Relaxed structures: amorphous Ge13Nb10Al5Te72 oxide

A learned potential made each cell by melting and quenching, and DFT then relaxed it at 0 K.

A cell of the glass, with its volume free (AlGe5Nb3O67Te24), relaxed in r2SCAN+rVV10:
100
Lattice="11.5306 0 0 0 11.5306 0 0 0 11.5306" pbc="T T T"
O 3.274 0.217 0.022
O 7.356 10.778 0.038
Te 3.483 4.078 0.058
O 0.755 10.737 0.054
O 5.042 5.258 0.194
O 2.875 8.733 0.289
O 1.228 2.097 0.544
O 5.683 8.038 0.479
O 8.024 3.416 0.629
O 2.179 5.31 0.554
Te 9.54 2.264 0.684
O 10.009 6.163 0.683
Ge 1.46 9.513 1.04
O 9.195 9.041 1.068
O 5.765 1.077 1.301
O 7.366 6.033 1.393
Ge 10.323 7.73 1.444
O 0.486 8.135 1.489
Te 5.598 6.48 1.571
O 4.697 10.211 1.596
Te 7.105 11.25 1.833
Te 4.009 0.433 1.886
O 8.462 1.031 2.001
O 3.51 3.836 2.24
O 10.238 3.008 2.295
O 1.898 10.215 2.631
Te 1.836 4.592 2.698
O 2.461 6.358 3.133
O 10.069 7.362 3.157
O 0.711 1.584 3.44
O 4.982 0.156 3.679
Te 9.093 5.754 3.749
O 7.551 6.861 3.892
O 10.832 10.046 3.985
Te 10.558 2.188 4.066
O 6.448 9.182 4.085
Ge 1.036 9.844 4.153
O 7.816 4.023 4.472
O 4.354 7.775 4.52
O 10.892 3.946 4.603
O 2.129 3.974 4.565
O 5.292 5.379 4.582
Te 6.011 3.657 4.796
O 1.886 8.503 4.905
Te 2.101 1.449 4.998
Te 2.748 6.803 5.048
Te 5.23 10.262 5.004
Nb 6.144 7.214 5.137
Te 9.448 9.254 5.266
O 1.505 11.155 5.266
O 0.757 6.045 5.441
O 9.471 6.267 5.528
O 6.558 11.411 5.729
O 0.637 2.218 5.945
Al 0.802 4.177 5.867
O 10.992 8.473 6.015
O 9.271 10.903 6.189
Ge 10.982 6.689 6.46
O 5.913 8.726 6.489
O 8.397 1.978 6.556
O 6.744 6.375 6.615
O 6.233 3.593 6.673
O 3.053 1.088 6.807
O 10.997 4.874 7.105
O 8.698 8.301 7.113
Nb 7.704 0.145 7.261
Te 8.218 3.685 7.302
O 1.929 4.103 7.365
O 3.214 7.211 7.376
Te 2.881 10.837 7.71
Te 7.075 8.22 8.038
O 11.497 7.133 8.14
O 6.349 1.187 8.211
O 7.138 10.156 8.22
Te 10.872 0.526 8.306
Te 3.343 3.279 8.318
O 10.034 2.952 8.422
O 10.684 10.1 8.459
O 8.978 0.473 8.74
O 1.443 11.494 8.759
Te 11.092 4.399 9
Ge 11.524 8.674 9.011
O 4.151 11.002 8.989
O 7.467 3.495 9.086
Te 2.711 7.122 9.126
O 1.75 8.878 9.132
O 9.611 5.546 9.312
O 2.256 2.367 9.556
O 3.423 4.757 9.586
O 4.308 7.955 9.74
Te 6.64 1.917 9.913
O 11.191 1.062 10.075
O 4.998 2.647 10.091
O 8.043 8.378 10.074
O 10.711 8.427 10.551
Nb 1.566 0.919 10.825
Te 9.127 9.702 10.767
O 10.191 3.895 11.133
Te 8.703 5.218 11.153
Te 4.55 9.386 11.152

A cell of the glass, with its volume free (Al2Ge4Nb4O69Te24), relaxed in r2SCAN+rVV10:
103
Lattice="11.4803 0 0 0 11.4803 0 0 0 11.4803" pbc="T T T"
O 9.847 3.332 0.092
O 8.808 6.989 0.097
Ge 7.08 7.145 0.084
O 1.38 8.996 0.095
Nb 5.317 0.716 0.192
O 4.091 10.502 0.34
O 3.769 7.872 0.679
O 1.401 0.08 0.812
Te 5.623 4.294 0.852
O 3.602 1.752 1.006
O 0.837 2.668 1.012
O 6.395 10.328 0.997
O 11.217 7.452 1.239
Ge 4.995 9.081 1.208
Te 11.337 4.314 1.331
Te 1.814 7.575 1.396
O 6.206 7.673 1.483
O 7.466 3.961 1.595
O 6.201 1.108 1.909
O 8.848 0.223 2.013
Te 2.021 1.515 1.978
O 8.251 9.244 2.525
O 1.23 4.783 2.587
O 1.923 8.955 2.671
Te 7.166 11.007 2.656
O 10.111 3.922 2.757
Te 10.472 10.722 2.753
O 11.432 0.839 2.928
O 8.298 6.402 2.856
O 4.833 9.321 2.951
Nb 8.224 4.401 3.357
Ge 7.938 7.891 3.613
O 3.57 4.174 3.757
O 6.213 4.886 3.885
Te 4.518 7.563 3.987
O 2.254 6.789 4.183
O 11.213 8.47 4.233
O 7.935 2.899 4.295
Te 5.172 3.376 4.326
Al 1.606 8.618 4.415
Nb 1.795 4.965 4.464
O 6.371 7.847 4.537
O 9.737 10.797 4.453
O 1.084 2.861 4.567
O 1.37 10.482 4.726
Te 10.824 2.218 4.899
O 3.857 0.241 4.964
O 8.805 5.301 5.111
O 0.086 5.432 5.076
O 3.621 8.855 5.088
O 8.592 8.439 5.178
O 6.363 0.848 5.586
Te 5.232 10.611 5.566
Te 10.291 9.001 5.786
Te 1.886 0.285 5.927
O 4.68 6.591 5.881
O 11.451 0.868 6.177
O 5.084 3.683 6.195
O 2.566 4.691 6.24
O 1.289 8.196 6.161
O 10.526 3.39 6.354
Nb 10.143 5.428 6.355
Te 6.415 6.519 6.667
O 10.22 7.274 6.71
Te 7.534 1.424 6.954
Ge 3.95 4.715 7.346
O 4.834 10.71 7.377
Te 2.484 8.637 7.481
O 1.884 10.537 7.491
O 6.38 8.222 7.558
O 8.042 11.243 7.562
O 8.718 4.933 7.826
O 0.117 5.311 7.93
O 5.451 5.561 8.039
Te 4.241 1.502 8.177
O 6.118 1.831 8.202
Te 0.793 3.479 8.432
O 3.768 3.339 8.525
O 2.917 5.838 8.541
O 1.313 8.046 8.776
O 10.427 3.027 8.894
Te 7.079 9.483 8.957
O 8.809 8.971 9.14
Te 10.807 0.468 9.185
Al 0.988 6.259 9.313
O 0.905 1.47 9.411
Te 9.282 4.452 9.564
O 8.042 2.975 9.764
O 4.12 0.901 9.918
O 1.029 4.42 10.011
O 10.904 6.778 10.063
O 0.146 10.515 10.098
Te 3.843 6.411 10.212
O 6.395 8.251 10.358
O 6.793 0.56 10.627
O 9.697 0.752 10.718
O 2.059 6.592 10.783
Te 2.055 10.58 10.806
O 4.012 4.798 11.124
O 6.557 5.507 11.107
Te 10.307 8.12 11.173
O 5.82 2.753 11.323
Te 8.405 2.039 11.45

A cell of the glass, with its volume free (AlGe4Nb3O65Te24), relaxed in r2SCAN+rVV10:
97
Lattice="11.3889 0 0 0 11.3889 0 0 0 11.3889" pbc="T T T"
O 11.026 5.152 0.026
O 3.853 9.259 0.136
O 6.047 10.921 0.299
O 4.297 6.427 0.431
Te 7.519 9.744 0.404
Te 10.345 0.799 0.675
O 0.963 1.838 0.678
Te 9.304 5.84 0.723
O 8.505 0.088 0.756
Te 5.989 5.7 1.049
O 3.721 0.238 1.343
O 1.309 7.073 1.289
Te 0.498 9.042 1.411
O 8.236 4.146 1.529
Nb 2.505 1.779 1.578
O 5.337 4.058 1.721
O 8.383 7.211 1.924
O 11.065 11 1.941
Te 6.262 1.331 2.431
O 2.814 3.408 2.419
O 10.203 5.652 2.532
O 5.522 8.602 2.544
O 10.661 8.501 2.697
O 1.818 9.533 2.705
O 10.426 3.03 2.933
Te 3.769 7.794 2.948
Ge 8.732 3.503 3.074
Te 0.364 4.59 3.148
O 1.794 0.985 3.249
O 4.305 5.956 3.188
O 6.192 11.151 3.358
O 4.905 2.128 3.482
O 7.753 2.066 3.473
O 8.178 9.484 3.478
Nb 4.331 4.04 3.566
Te 8.97 7.74 3.637
O 0.817 6.341 4.153
Te 1.089 10.931 4.2
Te 6.323 9.19 4.251
O 7.133 7.402 4.377
O 8.461 4.51 4.545
O 4.137 8.237 4.699
O 5.798 4.316 4.819
O 3.044 4.105 4.935
O 0.051 4.17 5.002
O 2.702 10.745 5.199
O 0.458 0.813 5.697
Te 11.253 6.157 5.809
Te 10.368 2.012 5.967
Te 7.257 3.874 5.955
O 0.528 7.939 6.378
O 3.682 1.917 6.482
Ge 3.449 0.184 6.58
O 5.082 10.956 6.628
O 9.015 0.855 6.71
Te 2.523 3.469 6.769
O 5.796 8.201 6.837
Te 4.778 6.522 6.892
O 7.067 5.438 6.951
O 9.407 3.932 7.094
O 1.204 5.602 7.059
O 7.546 10.133 7.409
O 3.855 4.558 7.482
O 11.268 2.325 7.619
O 3.191 7.476 7.608
Ge 5.825 9.74 7.65
Nb 1.354 7.475 8.089
O 2.75 11.059 8.1
Te 8.654 11.286 8.437
O 10.821 6.708 8.568
O 6.526 3.534 8.653
Te 10.318 3.757 8.737
O 5.412 6.281 8.667
O 0.886 9.22 8.838
Al 7.018 5.41 8.93
O 7.195 0.964 8.996
O 2.306 2.934 8.963
O 8.04 6.905 9.06
Te 1.061 11.125 9.123
Te 9.524 7.969 9.219
O 5.155 9.614 9.244
O 9.397 2.157 9.453
O 8.612 4.439 9.653
O 1.764 6.701 9.831
Te 7.519 2.725 10.01
O 8.047 9.799 9.997
Te 3.465 3.792 10.154
Te 4.595 7.862 10.341
O 10.794 11.111 10.58
O 6.441 5.024 10.743
O 2.057 10.963 10.68
Te 4.167 11.07 10.951
O 9.937 7.732 11.071
O 6.3 7.978 11.111
O 3.666 2.311 11.302
Ge 1.211 5.974 11.322
O 2.144 4.476 11.359

A cell of the glass, with its volume free (Al3Ge4Nb3O66Te23), relaxed in r2SCAN+rVV10:
99
Lattice="11.4072 0 0 0 11.4072 0 0 0 11.4072" pbc="T T T"
O 11.139 9.026 0.009
O 7.65 7.372 0.234
Te 7.243 0.691 0.301
O 4.819 6.69 0.415
Nb 4.71 2.891 0.538
O 11.295 4.374 0.588
Te 11.025 2.507 0.753
Nb 9.776 10.073 0.876
O 6.558 2.23 1.14
O 0.807 6.74 1.072
Te 1.338 8.589 1.124
O 8.854 0.446 1.255
O 6.334 10.898 1.503
O 9.447 6.277 1.639
O 3.788 1.628 1.697
O 4.807 4.303 1.778
O 8.856 8.96 1.903
O 11.175 10.866 1.997
O 6.908 5.884 2.244
Te 5.054 6.208 2.201
Al 7.95 7.411 2.213
Te 11.116 5.732 2.321
O 10.172 2.79 2.454
O 2.853 7.93 2.467
O 6.122 8.293 2.453
O 1.407 1.303 2.712
Te 5.219 9.927 2.864
Te 8.449 3.216 3.264
Te 2.986 2.05 3.442
O 11.118 7.366 3.466
Te 0.228 11.356 3.777
O 1.769 10.29 3.88
O 8.31 7.588 4.002
O 4.137 0.656 4.108
O 9.332 4.517 4.218
O 8.933 1.555 4.283
Te 2.376 8.226 4.316
O 10.342 9.772 4.32
O 6.397 10.268 4.369
O 2.886 6.256 4.562
O 4.146 8.878 4.559
O 6.928 2.922 4.924
Te 9.892 8.08 4.934
O 1.995 1.368 5.219
O 4.586 4.461 5.455
Te 6.559 8.74 5.611
Te 6.456 4.632 5.87
Te 3.312 0.248 6.005
Te 8.179 1.529 6.043
O 1.862 4.066 5.952
Te 11.113 3.368 6.099
O 8.273 9.214 6.128
Te 3.068 5.433 6.267
O 9.795 0.33 6.441
O 9.145 3.065 6.573
O 4.293 1.705 6.679
O 10.901 5.079 6.779
O 1.901 8.15 6.78
O 5.906 6.315 7.073
O 5.688 9.695 7.086
O 1.794 0.038 7.442
O 6.387 3.575 7.45
O 8.637 6.295 7.37
O 10.748 9.272 7.406
O 0.016 2.461 7.756
Te 9.541 10.809 8.11
O 3.874 4.178 8.343
Ge 10.103 5.82 8.283
Ge 7.14 6.556 8.274
Te 0.898 8.539 8.264
O 0.2 6.778 8.446
Te 4.939 2.544 8.488
O 8.923 1.329 8.725
O 7.11 8.234 8.85
Ge 5.297 9.165 8.764
Nb 1.362 0.881 9.022
O 2.851 2.062 8.985
O 3.996 10.455 9.026
O 4.424 7.707 9.084
O 11.065 11.238 9.137
O 9.733 4.308 9.178
Ge 10.072 2.573 9.264
Te 2.262 4.153 9.605
O 6.985 5.543 9.689
O 9.466 6.702 9.879
O 2.618 5.907 10.049
O 0.308 2.285 10.061
O 5.403 3.426 10.284
O 5.922 9.692 10.413
Al 7.43 8.752 10.54
O 2.052 11.372 10.545
Al 3.701 7.132 10.554
O 8.644 9.984 10.708
O 4.773 1.039 10.755
Te 3.888 10.812 10.904
Te 8.393 5.653 11.011
O 9.442 2.538 11.058
O 2.562 8.397 11.114
O 2.904 3.476 11.24

A cell of the glass, with its volume free (AlGe5Nb3O67Te24), relaxed in r2SCAN+rVV10:
100
Lattice="11.5143 0 0 0 11.5143 0 0 0 11.5143" pbc="T T T"
O 9.12 5.709 0.098
Ge 7.687 0.592 0.317
O 11.172 3.771 0.272
O 2.522 7.681 0.288
O 6.435 10.84 0.351
O 3.78 9.893 0.602
O 2.46 2.843 0.686
O 5.565 6.911 0.759
Ge 8.879 7.246 0.848
Te 8.309 3.835 1.049
O 11.034 1.187 1.206
O 7.578 2.014 1.395
O 10.381 7.995 1.415
O 8.734 11.079 1.446
O 4.31 0.83 1.466
O 3.808 5.121 1.479
Te 10.594 10.809 1.503
O 6.802 4.682 1.782
Ge 2.884 8.864 1.844
O 1.066 6.22 2.076
O 1.179 9.159 2.115
Te 3.437 2.4 2.213
O 7.913 7.151 2.322
Te 0.256 2.419 2.505
O 1.88 1.315 2.648
Te 6.1 6.648 2.583
O 3.49 7.443 2.733
O 5.975 8.654 2.752
Nb 2.684 5.647 3.032
Te 11.449 7.485 2.995
O 2.173 3.819 3.171
Te 5.323 10.365 3.248
O 10.173 6.021 3.332
O 3.494 9.987 3.266
O 11.118 1.448 3.983
O 10.169 9.442 4.1
O 8.518 4.064 4.433
O 4.117 5.458 4.418
Te 6.838 2.905 4.585
O 1.559 6.166 4.631
O 5.656 1.073 4.701
Te 8.458 9.11 4.7
Te 0.78 10.898 4.668
O 8.05 11 4.79
O 5.621 10.008 5.125
Te 9.398 5.571 5.188
O 2.29 0.376 5.342
O 6.5 6.609 5.319
O 11.018 4.57 5.441
O 1.219 9.264 5.528
O 7.758 1.808 5.84
Te 4.731 6.61 5.818
O 5.934 3.842 5.899
Te 6.618 0.096 6.002
O 3.719 2.511 6.188
O 11.182 11.473 6.157
Te 10.602 1.862 6.281
Te 1.053 5.567 6.335
O 11.202 6.894 6.512
O 8.789 8.966 6.51
O 0.851 2.43 6.616
Te 2.59 1.243 7.049
O 8.975 4.834 7.108
O 2.081 7.275 7.058
O 4.267 0.034 7.154
O 4.36 5.352 7.227
Ge 4.711 3.587 7.305
Te 0.71 8.544 7.354
Te 4.122 9.73 7.942
O 9.863 1.402 8.001
O 2.208 9.975 8.013
Al 8.664 8.817 8.242
O 6.092 3.165 8.397
O 3.401 3.206 8.567
O 9.418 7.291 8.636
O 6.967 8.737 8.693
O 9.436 10.247 8.836
Te 8.942 5.494 8.859
O 10.763 4.968 9.227
O 0.875 7.795 9.418
O 3.63 8.276 9.409
Te 10.331 0.196 9.541
O 4.781 10.529 9.528
O 0.973 2.058 9.655
O 5.997 6.464 9.918
Ge 6.159 3.03 10.131
Nb 2.439 2.804 10.189
O 3.492 1.143 10.439
O 1.863 4.753 10.368
Te 6.308 8.283 10.404
Te 2.085 8.864 10.383
O 8.816 0.9 10.458
O 6.159 1.385 10.721
O 7.683 3.713 10.733
O 4.84 3.932 10.926
Te 0.139 5.332 10.985
O 8.116 8.261 11.141
Te 4.29 5.785 11.202
O 10.838 10.396 11.237
Nb 4.646 11.457 11.283

A cell of the glass, with its volume free (Al2Ge4Nb4O69Te24), relaxed in r2SCAN+rVV10:
103
Lattice="11.6253 0 0 0 11.6253 0 0 0 11.6253" pbc="T T T"
Te 5.772 6.189 0.002
O 2.687 1.6 0.149
Te 9.587 4.911 0.085
O 5.809 1.668 0.216
O 4.669 9.518 0.227
Te 10.339 9.59 0.372
Te 7.218 0.437 0.496
Nb 1.462 6.044 0.762
O 11.114 5.559 0.886
Te 3.279 10.394 0.975
O 0.097 10.594 1.074
O 3.298 6.165 1.291
O 10.35 1.562 1.523
Te 4.244 2.174 1.487
O 4.266 0.238 1.821
O 5.963 5.585 1.819
O 0.872 7.386 2.04
O 1.463 4.491 2.107
O 9.094 10.095 2.144
Te 0.248 0.891 2.426
O 3.333 9.376 2.628
O 2.817 2.114 3
O 5.593 2.142 2.989
Te 4.343 6.316 2.955
O 9.964 7.637 2.996
O 4.077 4.457 3.285
O 0.258 2.51 3.551
Te 8.732 9.014 3.623
Te 1.859 3.591 3.683
Te 0.061 7.092 3.698
O 10.89 0.036 3.828
O 0.641 8.843 4.048
O 2.526 6.44 4.097
Ge 3.067 9.994 4.264
Te 5.753 3.454 4.388
O 7.376 10.957 4.445
O 1.701 11.08 4.368
Te 8.43 1.324 4.538
O 8.904 3.388 4.452
O 4.561 10.881 4.663
Ge 0.034 10.34 4.844
O 6.027 8.533 4.912
O 7.851 6.269 5.003
O 9.919 9.616 4.979
O 5.002 6.151 5.137
O 6.784 1.944 5.249
O 3.078 8.709 5.459
O 4.4 3.114 5.626
Te 6.105 10.322 5.721
Nb 8.794 4.628 5.828
O 10.322 5.594 5.99
Te 2.817 6.917 5.95
O 0.916 6.995 6.07
Te 6.451 7.007 6.091
O 9.042 0.985 6.236
Te 3.486 1.326 6.337
O 0.166 10.259 6.611
O 0.416 1.926 6.738
O 6.98 4.453 6.65
O 7.846 8.814 6.713
O 5.144 0.711 6.992
O 2.749 11.122 6.969
O 9.355 3.331 7.242
Al 11.407 6.326 7.309
O 4.556 7.917 7.393
O 10.229 7.645 7.625
Al 8.437 1.763 7.83
O 0.115 4.588 7.78
Te 9.317 9.24 7.797
O 3.095 2.222 7.922
Nb 11.228 2.833 7.986
O 7.47 0.253 8.132
Te 1.297 10.935 8.11
O 5.531 10.075 8.537
Te 6.397 4.435 8.571
O 1.902 9.191 8.647
O 7.892 5.666 8.656
O 7.18 2.757 8.754
O 0.845 6.73 8.767
O 9.865 1.505 8.938
Te 5.818 0.267 8.987
Te 2.551 5.024 9.197
Te 4.604 8.425 9.17
O 0.821 2.268 9.519
O 6.184 7.413 9.536
O 8.558 8.646 9.461
O 2.786 0.045 9.558
O 3.756 6.338 9.674
Ge 0.867 8.174 9.732
Nb 2.58 1.869 9.926
Ge 8.075 7.007 9.865
O 3.603 3.579 10.011
O 11.254 9.371 10.101
O 9.711 6.237 10.361
O 6.778 11.083 10.608
O 10.326 3.477 10.701
O 6.43 4.654 10.734
O 1.542 4.952 10.8
Te 10.236 1.41 10.982
O 1.563 7.648 11.248
O 8.377 1.782 11.319
O 9.394 11.068 11.258
O 7.57 6.914 11.617
